Relaxed structures from a DFT study of the reaction O-Zr(C5H5)(NMe2)2* + O3 → O-Zr(NMe2)2(C5H5O3)* (oxidant's insertion; following O-H* + ZrCp(NMe2)3 → O-Zr(C5H5)(NMe2)2* + HNMe2; the grafted Zr is bonded to two O of the surface) on hydroxylated monoclinic ZrO2(-111), with 4.5 bridging OH per nm²

They can include metastable forms and reference structures, such as a clean host or a free molecule. Learned potentials proposed many of the starting structures, and made any amorphous part.

A slab (C9H28N2O81Zr37), relaxed in r2SCAN+rVV10 with the first 45 atoms held:
157
Lattice="11.9703 0 0 -4.9808 11.1149 0 0 0 30" pbc="T T F"
H 0.136 2.003 6.001
H 6.455 5.707 6.001
H 0.808 9.414 6
H 7.439 2.71 6.131
H 1.79 6.416 6.131
H -3.862 10.115 6.135
O -0.314 2.757 6.399
O 6.005 6.461 6.4
O 0.357 10.167 6.4
O 7.946 3.331 6.665
O 2.297 7.037 6.664
O -3.355 10.739 6.665
O 10.665 0.424 7.316
O 5.014 4.129 7.315
O -0.636 7.834 7.316
O 4.15 0.677 7.63
O 8.146 0.699 7.563
Zr 9.684 2.355 7.648
O -1.501 4.382 7.631
O 2.496 4.404 7.561
Zr 4.033 6.059 7.648
O -3.154 8.109 7.562
O 4.819 8.087 7.63
Zr -1.617 9.764 7.648
Zr 3.741 2.632 8.046
Zr -1.91 6.337 8.046
Zr 4.411 10.042 8.046
Zr 6.226 0.108 8.101
Zr 0.575 3.813 8.1
Zr 6.894 7.518 8.101
O 1.75 2.014 8.175
O 8.07 5.719 8.178
O 2.42 9.424 8.178
Zr 0.501 0.4 8.405
Zr 6.821 4.106 8.405
Zr 1.17 7.811 8.405
O 5.89 2.14 8.743
O 0.24 5.845 8.743
O 6.559 9.55 8.743
O -0.659 2.231 9.026
O 5.661 5.936 9.027
O 0.01 9.641 9.027
O 8.57 3.07 9.241
O 2.919 6.775 9.241
O -2.731 10.48 9.24
O 3.78 3.012 9.974
O -1.869 6.683 10.005
O 4.477 10.412 9.99
O 6.679 0.18 10.298
O 1.007 3.908 10.319
O 7.369 7.583 10.343
O 0.243 0.308 10.545
O 6.567 4.021 10.538
O 0.916 7.729 10.543
Zr 5.545 2.026 10.833
Zr -0.115 5.75 10.864
Zr 6.255 9.43 10.859
O 4.931 7.88 11.034
O 4.245 0.468 11.051
O -1.404 4.155 11.115
Zr -0.278 2.331 11.164
Zr 6.045 6.032 11.168
Zr 2.977 7.273 11.248
Zr 0.395 9.74 11.153
Zr 8.614 3.517 11.284
Zr -2.688 10.946 11.266
O 9.744 1.715 11.404
O 4.077 5.454 11.384
O -1.566 9.132 11.384
Zr 8.432 0.149 11.564
Zr 2.762 3.89 11.558
Zr -2.858 7.565 11.639
O 1.769 1.883 11.866
O 8.104 5.51 11.949
O 2.486 9.292 11.877
O 7.284 1.975 12.058
O 1.644 5.721 12.113
O -3.99 9.397 12.141
O 4.54 2.993 12.382
O 5.264 10.339 12.448
O -1.086 6.619 12.476
O -0.271 2.687 13.246
O 6.056 6.458 13.192
O 0.478 10.154 13.152
O 3.317 7.377 13.397
O -2.353 11.097 13.401
O 8.932 3.473 13.564
O 8.185 0.08 13.683
O 2.406 3.758 13.655
O -3.232 7.421 13.711
Zr 1.53 1.757 14.008
Zr 2.17 9.189 14.019
Zr 7.79 5.441 14.059
Zr 7.608 1.984 14.343
Zr 4.534 3.278 14.331
Zr 2.121 5.809 14.311
O 5.65 1.439 14.379
O 0.937 7.592 14.375
Zr 5.307 10.63 14.401
O 0.303 0.142 14.486
O 6.564 3.837 14.497
Zr -1.087 6.989 14.467
Zr -3.501 9.449 14.456
O -1.438 8.977 14.593
O 6.429 8.869 14.743
Zr -0.672 10.985 14.714
Zr -1.241 3.597 14.828
O 4.141 5.237 14.771
Zr 4.957 7.245 14.779
O 0.187 5.175 14.861
O -2.343 5.377 15.016
O 3.295 1.837 15.149
O 3.973 9.196 15.122
O 9.865 1.503 15.285
O 1.105 10.138 15.724
O 0.527 2.616 15.765
O 6.669 6.308 15.753
O 3.014 6.849 16.052
O -2.36 10.643 16.071
H 1.608 10.87 16.121
H 1.081 3.281 16.187
H 7.279 6.953 16.168
H 2.317 0.389 16.376
O 7.502 1.576 16.359
H 2.523 7.598 16.411
O -3.533 8.232 16.395
O -1.437 7.43 16.787
H 7.983 4.253 17.024
N 9.978 3.52 17.231
H 0.144 1.024 17.276
Zr 9.178 1.467 17.271
H 9.211 5.497 17.257
O -2.437 8.131 17.254
H 6.206 8.726 17.349
H -4.305 10.442 17.256
N 5.601 10.711 17.441
C 8.912 4.49 17.548
H 4.439 8.969 17.51
H -0.325 4.782 17.623
C 11.934 0.033 17.7
C 5.418 9.329 17.814
C -0.82 3.892 18.036
H -0.09 3.085 18.081
H 6.279 0.695 18.633
H 8.708 4.496 18.626
H 0.17 0.034 18.778
H 5.539 9.218 18.9
C 7.253 0.893 19.051
H -1.115 4.145 19.062
H 3.207 10.009 19.054
C 3.292 11.069 19.231
C 7.751 2.162 19.414
H 7.199 3.087 19.36
C 9.42 0.642 19.74
C 9.089 2.005 19.845
H 10.343 0.189 20.062
H 9.731 2.784 20.225

A slab (C9H28N2O81Zr37), relaxed in r2SCAN+rVV10 with the first 45 atoms held:
157
Lattice="11.9703 0 0 -4.9808 11.1149 0 0 0 30" pbc="T T F"
H 0.136 2.003 6.001
H 6.455 5.707 6.001
H 0.808 9.414 6
H 7.439 2.71 6.131
H 1.79 6.416 6.131
H -3.862 10.115 6.135
O -0.314 2.757 6.399
O 6.005 6.461 6.4
O 0.357 10.167 6.4
O 7.946 3.331 6.665
O 2.297 7.037 6.664
O -3.355 10.739 6.665
O 10.665 0.424 7.316
O 5.014 4.129 7.315
O -0.636 7.834 7.316
O 4.15 0.677 7.63
O 8.146 0.699 7.563
Zr 9.684 2.355 7.648
O -1.501 4.382 7.631
O 2.496 4.404 7.561
Zr 4.033 6.059 7.648
O -3.154 8.109 7.562
O 4.819 8.087 7.63
Zr -1.617 9.764 7.648
Zr 3.741 2.632 8.046
Zr -1.91 6.337 8.046
Zr 4.411 10.042 8.046
Zr 6.226 0.108 8.101
Zr 0.575 3.813 8.1
Zr 6.894 7.518 8.101
O 1.75 2.014 8.175
O 8.07 5.719 8.178
O 2.42 9.424 8.178
Zr 0.501 0.4 8.405
Zr 6.821 4.106 8.405
Zr 1.17 7.811 8.405
O 5.89 2.14 8.743
O 0.24 5.845 8.743
O 6.559 9.55 8.743
O -0.659 2.231 9.026
O 5.661 5.936 9.027
O 0.01 9.641 9.027
O 8.57 3.07 9.241
O 2.919 6.775 9.241
O -2.731 10.48 9.24
O 3.791 3.01 9.975
O -1.865 6.691 9.994
O 4.471 10.425 9.998
O 6.688 0.179 10.314
O 1.018 3.903 10.306
O 7.357 7.594 10.343
O 0.243 0.316 10.546
O 6.569 4.021 10.541
O 0.916 7.729 10.544
Zr 5.566 2.023 10.838
Zr -0.094 5.734 10.838
Zr 6.212 9.458 10.891
O 4.251 0.468 11.038
O 4.919 7.875 11.027
O -1.404 4.164 11.081
Zr -0.274 2.336 11.171
Zr 6.041 6.036 11.165
Zr 0.396 9.748 11.159
Zr -2.679 10.96 11.244
Zr 8.618 3.524 11.284
Zr 2.971 7.267 11.254
O 9.754 1.726 11.43
O 4.082 5.449 11.385
O -1.574 9.13 11.385
Zr 8.462 0.145 11.612
Zr 2.776 3.882 11.557
Zr -2.878 7.565 11.594
O 1.785 1.882 11.856
O 8.106 5.529 11.928
O 2.469 9.294 11.896
O 7.301 1.977 12.074
O 1.639 5.702 12.103
O -3.993 9.411 12.129
O 4.551 2.978 12.389
O -1.092 6.617 12.436
O 5.241 10.311 12.497
O -0.238 2.766 13.223
O 6.077 6.482 13.196
O 0.421 10.128 13.175
O 3.314 7.335 13.381
O -2.322 11.074 13.38
O 8.936 3.56 13.553
O 8.173 0.08 13.736
O 2.437 3.753 13.659
O -3.233 7.442 13.689
Zr 1.536 1.766 13.99
Zr 7.813 5.449 14.047
Zr 2.169 9.183 14.015
O 0.26 0.185 14.338
Zr 4.546 3.247 14.342
Zr 2.14 5.793 14.314
O 0.944 7.589 14.347
Zr -3.544 9.49 14.307
O 5.651 1.418 14.417
Zr 7.63 2.011 14.368
Zr -1.057 6.974 14.368
O 6.568 3.854 14.479
Zr 5.271 10.679 14.569
Zr -1.238 3.619 14.838
O 4.168 5.227 14.776
Zr 4.959 7.233 14.776
O -1.483 8.905 14.766
O 6.511 8.893 14.846
Zr -0.696 10.955 14.753
O 0.197 5.204 14.859
O 3.981 9.119 15.038
O -2.328 5.451 15.062
O 9.814 1.645 15.222
O 3.289 1.789 15.151
O 0.551 2.617 15.71
O 1.101 10.119 15.738
O 6.706 6.31 15.77
O 3.01 6.826 16.044
O -2.564 10.555 16.013
H 1.601 10.861 16.123
H 1.102 3.206 16.231
H 7.21 6.986 16.236
H 2.026 0.24 16.379
O 7.495 1.621 16.36
H 2.53 7.573 16.419
H -0.055 0.979 16.934
N 5.307 10.731 16.997
H 8.245 4.483 17.136
N 10.16 3.546 17.249
H -4.584 10.417 17.233
Zr 9.158 1.517 17.32
H 5.73 8.685 17.255
H -2.381 5.592 17.388
H 4.023 9.118 17.449
C 11.612 0.064 17.452
C 9.206 4.599 17.643
C 5.039 9.45 17.642
H -0.011 4.612 17.669
H 0.042 2.884 18.073
C -0.598 3.765 18.055
H 11.644 0.23 18.54
H 6.227 0.955 18.646
H 9.031 4.58 18.724
H 5.2 9.498 18.726
C 7.208 1.112 19.065
H -0.855 4.01 19.091
H 3.04 10.175 19.192
C 8.168 0.121 19.305
H 7.279 3.318 19.275
C 7.778 2.367 19.37
C 9.325 0.755 19.833
C 9.088 2.149 19.847
H 10.222 0.264 20.175
H 9.765 2.898 20.225
O 8.35 0.504 22.253
O 7.567 1.496 22.374
O 8.096 2.608 22.702

A slab (C9H28N2O81Zr37), relaxed in r2SCAN+rVV10 with the first 45 atoms held:
157
Lattice="11.9703 0 0 -4.9808 11.1149 0 0 0 30" pbc="T T F"
H 0.136 2.003 6.001
H 6.455 5.707 6.001
H 0.808 9.414 6
H 7.439 2.71 6.131
H 1.79 6.416 6.131
H -3.862 10.115 6.135
O -0.314 2.757 6.399
O 6.005 6.461 6.4
O 0.357 10.167 6.4
O 7.946 3.331 6.665
O 2.297 7.037 6.664
O -3.355 10.739 6.665
O 10.665 0.424 7.316
O 5.014 4.129 7.315
O -0.636 7.834 7.316
O 4.15 0.677 7.63
O 8.146 0.699 7.563
Zr 9.684 2.355 7.648
O -1.501 4.382 7.631
O 2.496 4.404 7.561
Zr 4.033 6.059 7.648
O -3.154 8.109 7.562
O 4.819 8.087 7.63
Zr -1.617 9.764 7.648
Zr 3.741 2.632 8.046
Zr -1.91 6.337 8.046
Zr 4.411 10.042 8.046
Zr 6.226 0.108 8.101
Zr 0.575 3.813 8.1
Zr 6.894 7.518 8.101
O 1.75 2.014 8.175
O 8.07 5.719 8.178
O 2.42 9.424 8.178
Zr 0.501 0.4 8.405
Zr 6.821 4.106 8.405
Zr 1.17 7.811 8.405
O 5.89 2.14 8.743
O 0.24 5.845 8.743
O 6.559 9.55 8.743
O -0.659 2.231 9.026
O 5.661 5.936 9.027
O 0.01 9.641 9.027
O 8.57 3.07 9.241
O 2.919 6.775 9.241
O -2.731 10.48 9.24
O 3.792 3.01 9.975
O -1.863 6.694 9.992
O 4.47 10.427 9.998
O 6.69 0.182 10.316
O 1.019 3.902 10.307
O 7.356 7.595 10.34
O 0.243 0.316 10.546
O 6.569 4.02 10.542
O 0.916 7.729 10.544
Zr 5.566 2.024 10.838
Zr -0.093 5.735 10.838
Zr 6.213 9.457 10.887
O 4.251 0.467 11.034
O 4.919 7.875 11.023
O -1.404 4.165 11.078
Zr -0.274 2.337 11.173
Zr 6.041 6.037 11.164
Zr 0.396 9.749 11.161
Zr -2.679 10.961 11.245
Zr 8.619 3.527 11.283
Zr 2.972 7.266 11.253
O 9.752 1.727 11.433
O 4.084 5.446 11.388
O -1.572 9.131 11.387
Zr 8.46 0.145 11.613
Zr 2.775 3.879 11.558
Zr -2.877 7.567 11.591
O 1.786 1.88 11.856
O 8.107 5.534 11.922
O 2.468 9.294 11.894
O 7.299 1.979 12.082
O 1.641 5.7 12.101
O -3.993 9.413 12.126
O 4.546 2.963 12.393
O -1.092 6.616 12.434
O 5.237 10.308 12.493
O -0.232 2.77 13.221
O 6.08 6.49 13.194
O 0.423 10.14 13.178
O 3.318 7.335 13.379
O -2.319 11.073 13.381
O 8.939 3.572 13.55
O 8.163 0.08 13.741
O 2.439 3.753 13.66
O -3.229 7.446 13.684
Zr 1.536 1.766 13.992
Zr 7.817 5.456 14.042
Zr 2.172 9.181 14.012
O 0.263 0.182 14.339
Zr 4.545 3.248 14.345
Zr 2.142 5.794 14.312
O 0.945 7.587 14.332
Zr -3.542 9.489 14.31
Zr 7.633 2.024 14.355
O 6.563 3.86 14.435
Zr -1.056 6.979 14.366
O 5.663 1.42 14.458
Zr 5.281 10.665 14.557
Zr -1.231 3.635 14.838
O 4.17 5.227 14.774
Zr 4.963 7.232 14.776
O -1.48 8.909 14.766
O 6.512 8.884 14.836
Zr -0.699 10.955 14.759
O 0.198 5.207 14.853
O 3.982 9.117 15.038
O 3.288 1.785 15.149
O -2.325 5.461 15.061
O 9.815 1.633 15.171
O 0.547 2.617 15.712
O 1.093 10.087 15.743
O 6.704 6.299 15.765
O 3.006 6.825 16.039
O -2.575 10.55 16.015
H 1.096 3.196 16.249
H 1.596 10.785 16.189
H 7.209 6.945 16.27
H 2.012 0.23 16.388
O 7.513 1.79 16.398
H 2.523 7.566 16.422
H -0.065 0.999 16.98
N 5.323 10.719 16.982
H 8.24 4.461 17.062
Zr 9.182 1.509 17.24
N 10.163 3.549 17.219
H 5.753 8.686 17.34
H -2.418 5.578 17.431
H 4.032 9.106 17.4
H -4.579 10.464 17.382
C 11.582 0.097 17.511
C 9.173 4.568 17.619
C 5.028 9.456 17.65
H -0.09 4.66 17.819
H 5.952 1.097 18.095
H 0.048 2.907 18.051
C -0.642 3.749 18.093
H 11.535 0.305 18.596
H 6.91 3.236 18.708
H 8.946 4.489 18.686
H 5.11 9.541 18.741
H 2.668 10.166 18.865
C 7.755 0.12 18.972
C 6.569 1.045 18.992
H -0.955 3.867 19.137
C 7.176 2.437 19.403
C 8.791 0.758 19.647
C 8.649 2.154 19.62
H 9.689 0.255 19.996
O 5.747 0.706 20.124
H 9.271 2.831 20.189
O 5.302 2.004 20.561
O 6.565 2.699 20.679

A slab (C9H28N2O81Zr37), relaxed in r2SCAN+rVV10 with the first 45 atoms held:
157
Lattice="11.9703 0 0 -4.9808 11.1149 0 0 0 30" pbc="T T F"
H 0.136 2.003 6.001
H 6.455 5.707 6.001
H 0.808 9.414 6
H 7.439 2.71 6.131
H 1.79 6.416 6.131
H -3.862 10.115 6.135
O -0.314 2.757 6.399
O 6.005 6.461 6.4
O 0.357 10.167 6.4
O 7.946 3.331 6.665
O 2.297 7.037 6.664
O -3.355 10.739 6.665
O 10.665 0.424 7.316
O 5.014 4.129 7.315
O -0.636 7.834 7.316
O 4.15 0.677 7.63
O 8.146 0.699 7.563
Zr 9.684 2.355 7.648
O -1.501 4.382 7.631
O 2.496 4.404 7.561
Zr 4.033 6.059 7.648
O -3.154 8.109 7.562
O 4.819 8.087 7.63
Zr -1.617 9.764 7.648
Zr 3.741 2.632 8.046
Zr -1.91 6.337 8.046
Zr 4.411 10.042 8.046
Zr 6.226 0.108 8.101
Zr 0.575 3.813 8.1
Zr 6.894 7.518 8.101
O 1.75 2.014 8.175
O 8.07 5.719 8.178
O 2.42 9.424 8.178
Zr 0.501 0.4 8.405
Zr 6.821 4.106 8.405
Zr 1.17 7.811 8.405
O 5.89 2.14 8.743
O 0.24 5.845 8.743
O 6.559 9.55 8.743
O -0.659 2.231 9.026
O 5.661 5.936 9.027
O 0.01 9.641 9.027
O 8.57 3.07 9.241
O 2.919 6.775 9.241
O -2.731 10.48 9.24
O 3.792 3.009 9.977
O -1.864 6.693 9.993
O 4.471 10.425 9.997
O 6.689 0.184 10.316
O 1.019 3.902 10.307
O 7.356 7.595 10.339
O 0.243 0.316 10.546
O 6.569 4.02 10.543
O 0.914 7.727 10.544
Zr 5.565 2.025 10.84
Zr -0.094 5.733 10.838
Zr 6.215 9.454 10.882
O 4.251 0.468 11.036
O 4.92 7.875 11.028
O -1.406 4.165 11.078
Zr -0.273 2.336 11.171
Zr 6.04 6.036 11.165
Zr 0.394 9.747 11.16
Zr -2.679 10.962 11.246
Zr 8.618 3.527 11.287
Zr 2.97 7.265 11.254
O 9.752 1.727 11.435
O 4.082 5.446 11.384
O -1.574 9.13 11.386
Zr 8.455 0.147 11.609
Zr 2.775 3.878 11.561
Zr -2.879 7.566 11.592
O 1.79 1.879 11.857
O 8.104 5.534 11.925
O 2.466 9.293 11.891
O 7.297 1.979 12.088
O 1.64 5.699 12.102
O -3.995 9.412 12.125
O 4.555 2.974 12.397
O -1.093 6.616 12.434
O 5.239 10.31 12.49
O -0.219 2.782 13.211
O 6.076 6.475 13.199
O 0.418 10.135 13.175
O 3.314 7.332 13.377
O -2.322 11.073 13.382
O 8.924 3.577 13.549
O 8.158 0.072 13.727
O 2.439 3.751 13.664
O -3.234 7.447 13.684
Zr 1.535 1.767 13.998
Zr 7.812 5.453 14.048
Zr 2.168 9.182 14.012
O 0.262 0.181 14.334
Zr 2.143 5.794 14.313
O 0.945 7.586 14.341
Zr -3.541 9.489 14.308
O 5.659 1.417 14.445
Zr 7.626 2.002 14.371
Zr 4.548 3.247 14.352
Zr -1.055 6.981 14.365
O 6.574 3.844 14.503
Zr 5.28 10.664 14.532
Zr -1.234 3.641 14.816
O 0.2 5.204 14.849
O 4.172 5.226 14.773
Zr 4.958 7.232 14.78
O -1.482 8.909 14.765
O 6.509 8.893 14.848
Zr -0.698 10.951 14.761
O 3.984 9.119 15.023
O 9.828 1.644 15.108
O -2.325 5.469 15.056
O 3.288 1.787 15.152
O 0.521 2.595 15.725
O 1.098 10.104 15.733
O 6.702 6.312 15.768
O 3.018 6.828 16.038
O -2.572 10.548 16.013
H 1.594 10.836 16.142
H 1.066 3.18 16.259
H 7.201 6.969 16.265
H 2.009 0.223 16.394
O 7.526 1.558 16.412
H 2.547 7.572 16.431
H 8.134 4.308 16.96
N 5.284 10.718 17.04
H 0.031 0.815 17.096
Zr 9.252 1.506 17.207
N 10.122 3.546 17.165
H 5.357 8.621 17.315
H 7.333 10.203 17.261
H 9.34 5.513 17.399
H 3.741 9.34 17.466
C 6.636 11.002 17.538
C 9.038 4.473 17.552
C 4.797 9.499 17.677
H -0.193 4.704 17.855
H -0.015 2.953 18.067
C -0.731 3.775 18.095
H 8.779 4.351 18.608
H 6.66 11.084 18.634
H 4.925 9.54 18.763
H -1.097 3.862 19.124
H 6.927 0.666 19.18
C 8.902 1.712 19.511
C 7.896 0.642 19.675
H 8.491 2.712 19.679
H 11.014 1.442 20.19
C 9.981 1.376 20.541
C 3.323 10.744 20.459
H 2.771 9.843 20.686
H 5.418 10.319 21.006
C 4.629 11.07 21.105
O 9.98 2.203 21.709
O 9.517 0.179 22.522
O 9.033 1.526 22.574

A slab (C9H28N2O81Zr37), relaxed in r2SCAN+rVV10 with the first 45 atoms held:
157
Lattice="11.9703 0 0 -4.9808 11.1149 0 0 0 30" pbc="T T F"
H 0.136 2.003 6.001
H 6.455 5.707 6.001
H 0.808 9.414 6
H 7.439 2.71 6.131
H 1.79 6.416 6.131
H -3.862 10.115 6.135
O -0.314 2.757 6.399
O 6.005 6.461 6.4
O 0.357 10.167 6.4
O 7.946 3.331 6.665
O 2.297 7.037 6.664
O -3.355 10.739 6.665
O 10.665 0.424 7.316
O 5.014 4.129 7.315
O -0.636 7.834 7.316
O 4.15 0.677 7.63
O 8.146 0.699 7.563
Zr 9.684 2.355 7.648
O -1.501 4.382 7.631
O 2.496 4.404 7.561
Zr 4.033 6.059 7.648
O -3.154 8.109 7.562
O 4.819 8.087 7.63
Zr -1.617 9.764 7.648
Zr 3.741 2.632 8.046
Zr -1.91 6.337 8.046
Zr 4.411 10.042 8.046
Zr 6.226 0.108 8.101
Zr 0.575 3.813 8.1
Zr 6.894 7.518 8.101
O 1.75 2.014 8.175
O 8.07 5.719 8.178
O 2.42 9.424 8.178
Zr 0.501 0.4 8.405
Zr 6.821 4.106 8.405
Zr 1.17 7.811 8.405
O 5.89 2.14 8.743
O 0.24 5.845 8.743
O 6.559 9.55 8.743
O -0.659 2.231 9.026
O 5.661 5.936 9.027
O 0.01 9.641 9.027
O 8.57 3.07 9.241
O 2.919 6.775 9.241
O -2.731 10.48 9.24
O 3.793 3.011 9.975
O -1.863 6.694 9.992
O 4.47 10.427 9.998
O 6.69 0.182 10.317
O 1.019 3.902 10.307
O 7.356 7.595 10.34
O 0.242 0.316 10.546
O 6.569 4.02 10.542
O 0.916 7.729 10.544
Zr 5.567 2.023 10.838
Zr -0.093 5.735 10.838
Zr 6.212 9.457 10.887
O 4.251 0.467 11.033
O 4.918 7.875 11.022
O -1.404 4.165 11.077
Zr -0.274 2.337 11.173
Zr 6.041 6.037 11.164
Zr 0.396 9.749 11.161
Zr -2.679 10.961 11.244
Zr 8.619 3.527 11.283
Zr 2.972 7.266 11.253
O 9.752 1.727 11.433
O 4.084 5.445 11.388
O -1.571 9.131 11.387
Zr 8.461 0.145 11.615
Zr 2.775 3.879 11.557
Zr -2.877 7.567 11.59
O 1.787 1.881 11.855
O 8.107 5.534 11.922
O 2.468 9.294 11.895
O 7.299 1.979 12.082
O 1.641 5.7 12.1
O -3.993 9.413 12.126
O 4.546 2.96 12.393
O -1.093 6.616 12.434
O 5.236 10.308 12.493
O -0.231 2.771 13.221
O 6.08 6.491 13.193
O 0.424 10.142 13.178
O 3.318 7.335 13.379
O -2.319 11.073 13.381
O 8.939 3.573 13.551
O 8.163 0.08 13.743
O 2.439 3.753 13.66
O -3.228 7.446 13.683
Zr 1.536 1.766 13.991
Zr 7.817 5.456 14.041
Zr 2.173 9.181 14.012
O 0.263 0.182 14.339
Zr 4.546 3.248 14.344
Zr 2.142 5.794 14.311
O 0.945 7.587 14.33
Zr -3.542 9.489 14.31
Zr 7.635 2.026 14.359
O 6.562 3.861 14.43
Zr -1.056 6.979 14.365
O 5.664 1.421 14.465
Zr 5.28 10.666 14.56
Zr -1.231 3.635 14.839
O 4.171 5.227 14.776
Zr 4.963 7.232 14.775
O -1.48 8.909 14.766
O 6.513 8.883 14.836
Zr -0.698 10.955 14.757
O 0.198 5.207 14.853
O 3.982 9.117 15.038
O 3.288 1.786 15.149
O -2.325 5.462 15.061
O 9.815 1.633 15.17
O 0.548 2.618 15.711
O 1.092 10.085 15.744
O 6.705 6.298 15.766
O 3.004 6.825 16.04
O -2.576 10.55 16.015
H 1.097 3.2 16.244
H 1.6 10.778 16.191
H 7.21 6.95 16.263
H 2.011 0.232 16.385
O 7.516 1.816 16.404
H 2.52 7.566 16.421
H -0.07 1.005 16.974
N 5.326 10.716 16.975
H 8.247 4.463 17.067
Zr 9.185 1.51 17.245
N 10.172 3.552 17.219
H 5.765 8.687 17.345
H -2.41 5.582 17.431
H 4.042 9.099 17.399
H -4.577 10.476 17.394
C 11.578 0.106 17.51
C 9.182 4.571 17.621
C 5.036 9.455 17.649
H -0.084 4.668 17.821
H 0.059 2.914 18.046
H 5.943 1.097 18.105
C -0.633 3.753 18.092
H 11.522 0.323 18.592
H 8.96 4.493 18.689
H 5.114 9.546 18.74
H 6.906 3.279 18.786
C 7.768 0.135 18.948
H 2.661 10.182 18.853
C 6.575 1.057 18.989
H -0.946 3.865 19.137
C 7.183 2.442 19.425
C 8.796 0.758 19.649
C 8.662 2.156 19.609
H 9.685 0.248 20.011
O 5.676 0.739 20.07
H 9.269 2.828 20.199
O 6.512 2.711 20.671
O 6.28 1.396 21.194
